Relaxed structures: Ta2CrTe6

In Ta2CrTe6, every Cr atom was replaced by Rh or Sn. Each began in the structure of Ta2CrTe6, and the atoms and the lattice relaxed within its symmetry.

Ta2CrTe6 (C2/m), spin-polarized, unstable to distortion according to a learned potential, relaxed in r2SCAN+rVV10 (VASP):
{"group": "C2/m", "cell": {"a": 17.348, "b": 3.739, "c": 8.196, "beta": 108.99}, "sites": [["Cr", "2a", 0, 0, 0], ["Ta", "4i", 0.1728, 0.5, 0.3503], ["Te", "4i", 0.0015, 0.5, 0.2415], ["Te", "4i", 0.1599, 0, 0.5922], ["Te", "4i", 0.1663, 0, 0.0901]]}

Ta2RhTe6 (C2/m), relaxed in r2SCAN+rVV10 (VASP):
{"group": "C2/m", "cell": {"a": 15.053, "b": 3.618, "c": 9.101, "beta": 104.99}, "sites": [["Rh", "2a", 0, 0, 0], ["Ta", "4i", 0.1838, 0.5, 0.3772], ["Te", "4i", 0.0054, 0.5, 0.7922], ["Te", "4i", 0.1279, 0, 0.5685], ["Te", "4i", 0.1797, 0, 0.1328]]}

Ta2SnTe6 (C2/m), relaxed in r2SCAN+rVV10 (VASP):
{"group": "C2/m", "cell": {"a": 17.861, "b": 3.761, "c": 8.17, "beta": 105.63}, "sites": [["Sn", "2a", 0, 0, 0], ["Ta", "4i", 0.1821, 0.5, 0.3766], ["Te", "4i", 0.0171, 0.5, 0.2853], ["Te", "4i", 0.1616, 0, 0.6125], ["Te", "4i", 0.1712, 0, 0.1104]]}
